Relaxed structures from a DFT study of CH3N adsorbed on Al/Ni-terminated NiAl(110)

They can include metastable forms and reference structures, such as a clean host or a free molecule. Learned potentials proposed many of the starting structures, and made any amorphous part.

A slab (Al32CH3NNi32), relaxed in rev-vdW-DF2 with the first 32 atoms held:
69
Lattice="9.9787 0 0 -3.3262 9.408 0 0 0 22.5" pbc="T T F"
Ni 0 0 6
Al 2.495 0 6
Ni 4.989 0 6
Al 7.484 0 6
Al -0.832 2.352 6
Ni 1.663 2.352 6
Al 4.158 2.352 6
Ni 6.652 2.352 6
Ni -1.663 4.704 6
Al 0.832 4.704 6
Ni 3.326 4.704 6
Al 5.821 4.704 6
Al -2.495 7.056 6
Ni 0 7.056 6
Al 2.495 7.056 6
Ni 4.989 7.056 6
Al 0.832 1.176 8.037
Ni 3.326 1.176 8.037
Al 5.821 1.176 8.037
Ni 8.316 1.176 8.037
Ni 0 3.528 8.037
Al 2.495 3.528 8.037
Ni 4.989 3.528 8.037
Al 7.484 3.528 8.037
Al -0.832 5.88 8.037
Ni 1.663 5.88 8.037
Al 4.158 5.88 8.037
Ni 6.653 5.88 8.037
Ni -1.663 8.232 8.037
Al 0.832 8.232 8.037
Ni 3.326 8.232 8.037
Al 5.821 8.232 8.037
Ni 5.001 0.003 10.02
Ni 9.971 0.006 10.035
Al -0.828 2.349 10.049
Al 4.165 2.358 10.038
Ni 6.643 2.359 10.02
Ni 3.328 4.703 10.035
Al 5.818 4.695 10.038
Ni 8.316 4.692 10.02
Al 4.162 9.406 10.049
Ni 1.672 2.327 10.058
Al 0.838 4.699 10.052
Al -2.489 7.058 10.071
Ni -0.013 7.065 10.066
Al 2.502 7.051 10.052
Ni 5.016 7.056 10.058
Al -0.832 9.402 10.071
Ni 8.267 1.21 11.934
Ni 3.387 1.209 11.95
Ni 0.023 3.516 11.977
Ni 5 3.52 11.976
Ni 6.642 5.812 11.95
Ni 1.694 5.858 11.982
Ni -1.542 8.147 12.021
Ni 3.346 8.214 11.977
Al -0.804 5.826 12.148
Al 0.892 8.224 12.148
Al 0.831 1.187 12.208
Al 5.834 1.167 12.166
Al 2.513 3.516 12.184
Al 7.496 3.519 12.166
Al 4.176 5.866 12.184
Al 5.81 8.229 12.208
N -2.808 9.041 13.261
C -2.599 8.893 14.708
H -2.641 7.833 15.009
H -1.618 9.294 15.012
H 9.925 0.031 15.263

A slab (Al32CH3NNi32), relaxed in rev-vdW-DF2 with the first 32 atoms held:
69
Lattice="9.9787 0 0 -3.3262 9.408 0 0 0 22.5" pbc="T T F"
Ni 0 0 6
Al 2.495 0 6
Ni 4.989 0 6
Al 7.484 0 6
Al -0.832 2.352 6
Ni 1.663 2.352 6
Al 4.158 2.352 6
Ni 6.652 2.352 6
Ni -1.663 4.704 6
Al 0.832 4.704 6
Ni 3.326 4.704 6
Al 5.821 4.704 6
Al -2.495 7.056 6
Ni 0 7.056 6
Al 2.495 7.056 6
Ni 4.989 7.056 6
Al 0.832 1.176 8.037
Ni 3.326 1.176 8.037
Al 5.821 1.176 8.037
Ni 8.316 1.176 8.037
Ni 0 3.528 8.037
Al 2.495 3.528 8.037
Ni 4.989 3.528 8.037
Al 7.484 3.528 8.037
Al -0.832 5.88 8.037
Ni 1.663 5.88 8.037
Al 4.158 5.88 8.037
Ni 6.653 5.88 8.037
Ni -1.663 8.232 8.037
Al 0.832 8.232 8.037
Ni 3.326 8.232 8.037
Al 5.821 8.232 8.037
Ni 1.692 2.347 10.022
Al 4.174 2.341 10.039
Al -0.812 2.38 10.029
Al 0.831 4.704 10.037
Ni 3.341 4.678 10.022
Ni 8.3 4.73 10.023
Al 2.475 7.028 10.028
Ni -0.03 7.063 10.023
Al 7.468 7.068 10.039
Al 2.495 0.001 10.078
Al 7.485 0 10.056
Ni 9.952 0.002 10.076
Ni 6.663 2.329 10.073
Al 5.82 4.704 10.078
Ni 4.979 7.081 10.076
Ni 1.688 9.405 10.073
Ni 3.417 1.181 11.997
Ni 5.015 3.441 11.997
Ni 0.029 3.572 11.974
Ni 1.632 5.838 11.974
Ni 6.625 5.964 11.995
Ni -1.751 8.23 11.995
Ni 8.491 1.446 12.069
Ni 3.131 7.977 12.068
Al 5.956 1.081 12.178
Al 0.921 1.213 12.167
Al 2.513 3.515 12.174
Al 7.485 3.628 12.173
Al 4.153 5.784 12.168
Al -0.852 5.894 12.175
Al 0.738 8.198 12.173
Al 5.699 8.318 12.187
N 4.185 9.388 13.019
C 7.484 -0.001 14.512
H 8.389 0.485 14.91
H 6.609 0.556 14.892
H 4.1 8.382 14.913

A slab (Al32CH3NNi32), relaxed in rev-vdW-DF2 with the first 32 atoms held:
69
Lattice="9.9787 0 0 -3.3262 9.408 0 0 0 22.5" pbc="T T F"
Ni 0 0 6
Al 2.495 0 6
Ni 4.989 0 6
Al 7.484 0 6
Al -0.832 2.352 6
Ni 1.663 2.352 6
Al 4.158 2.352 6
Ni 6.652 2.352 6
Ni -1.663 4.704 6
Al 0.832 4.704 6
Ni 3.326 4.704 6
Al 5.821 4.704 6
Al -2.495 7.056 6
Ni 0 7.056 6
Al 2.495 7.056 6
Ni 4.989 7.056 6
Al 0.832 1.176 8.037
Ni 3.326 1.176 8.037
Al 5.821 1.176 8.037
Ni 8.316 1.176 8.037
Ni 0 3.528 8.037
Al 2.495 3.528 8.037
Ni 4.989 3.528 8.037
Al 7.484 3.528 8.037
Al -0.832 5.88 8.037
Ni 1.663 5.88 8.037
Al 4.158 5.88 8.037
Ni 6.653 5.88 8.037
Ni -1.663 8.232 8.037
Al 0.832 8.232 8.037
Ni 3.326 8.232 8.037
Al 5.821 8.232 8.037
Ni 1.675 2.355 10.02
Al 4.162 2.35 10.05
Ni 6.645 2.358 10.035
Al 0.839 4.71 10.038
Ni 3.316 4.711 10.02
Al 5.824 4.7 10.05
Al 2.492 7.047 10.038
Ni 4.99 7.044 10.02
Ni 0.002 7.055 10.035
Ni 5.016 0 10.058
Al 7.49 0.002 10.071
Ni 9.966 0.009 10.066
Al 9.147 2.346 10.071
Ni -1.654 4.679 10.058
Al -2.488 7.051 10.053
Al -0.824 9.403 10.053
Ni 4.941 3.562 11.935
Ni 8.436 1.091 12.021
Ni 3.346 1.158 11.977
Ni 0.06 3.561 11.951
Ni 1.674 5.872 11.976
Ni 6.676 5.868 11.977
Ni -1.632 8.21 11.982
Ni 3.316 8.164 11.951
Al 0.892 1.168 12.148
Al 5.848 8.178 12.148
Al 5.811 1.172 12.208
Al 2.508 3.52 12.166
Al 7.484 3.539 12.209
Al -0.813 5.868 12.184
Al 4.17 5.871 12.166
Al 0.849 8.218 12.184
N 7.171 1.986 13.261
C 7.381 1.836 14.708
H 7.318 0.779 15.012
H 8.37 2.219 15.008
H 6.612 2.4 15.264

A slab (Al32CH3NNi32), relaxed in rev-vdW-DF2 with the first 32 atoms held:
69
Lattice="9.9787 0 0 -3.3262 9.408 0 0 0 22.5" pbc="T T F"
Ni 0 0 6
Al 2.495 0 6
Ni 4.989 0 6
Al 7.484 0 6
Al -0.832 2.352 6
Ni 1.663 2.352 6
Al 4.158 2.352 6
Ni 6.652 2.352 6
Ni -1.663 4.704 6
Al 0.832 4.704 6
Ni 3.326 4.704 6
Al 5.821 4.704 6
Al -2.495 7.056 6
Ni 0 7.056 6
Al 2.495 7.056 6
Ni 4.989 7.056 6
Al 0.832 1.176 8.037
Ni 3.326 1.176 8.037
Al 5.821 1.176 8.037
Ni 8.316 1.176 8.037
Ni 0 3.528 8.037
Al 2.495 3.528 8.037
Ni 4.989 3.528 8.037
Al 7.484 3.528 8.037
Al -0.832 5.88 8.037
Ni 1.663 5.88 8.037
Al 4.158 5.88 8.037
Ni 6.653 5.88 8.037
Ni -1.663 8.232 8.037
Al 0.832 8.232 8.037
Ni 3.326 8.232 8.037
Al 5.821 8.232 8.037
Al 2.501 0.012 10.03
Ni 5.008 0.007 10.043
Ni 6.652 2.332 10.043
Ni 1.648 2.357 10.028
Ni 3.316 4.717 10.028
Al 5.812 4.694 10.03
Ni 8.308 4.689 10.039
Ni 0.011 7.068 10.039
Al 4.166 9.402 10.037
Al 9.133 2.33 10.086
Al 4.137 2.366 10.051
Al 0.824 4.71 10.054
Al -2.469 7.038 10.055
Al 2.511 7.077 10.086
Ni 5.019 7.077 10.064
Ni 6.643 9.373 10.064
Ni 3.279 1.191 11.979
Ni 0.001 3.54 11.98
Ni 4.959 3.567 11.979
Ni 6.644 5.802 11.954
Ni 1.652 5.875 11.98
Ni -1.593 8.266 11.954
Ni 8.174 1.145 12.065
Al 0.808 1.191 12.123
Al 5.699 1.262 12.137
Al 4.136 5.897 12.123
Ni 3.308 8.376 12.065
Al 2.475 3.542 12.165
Al 7.478 3.508 12.166
Al -0.837 5.884 12.159
Al 5.998 8.107 12.211
Al 0.848 8.244 12.166
N 4.746 8.992 13.236
C 4.584 9.107 14.683
H 7.034 0.312 14.95
H 8.801 0.165 15.138
H 4.451 8.11 15.139
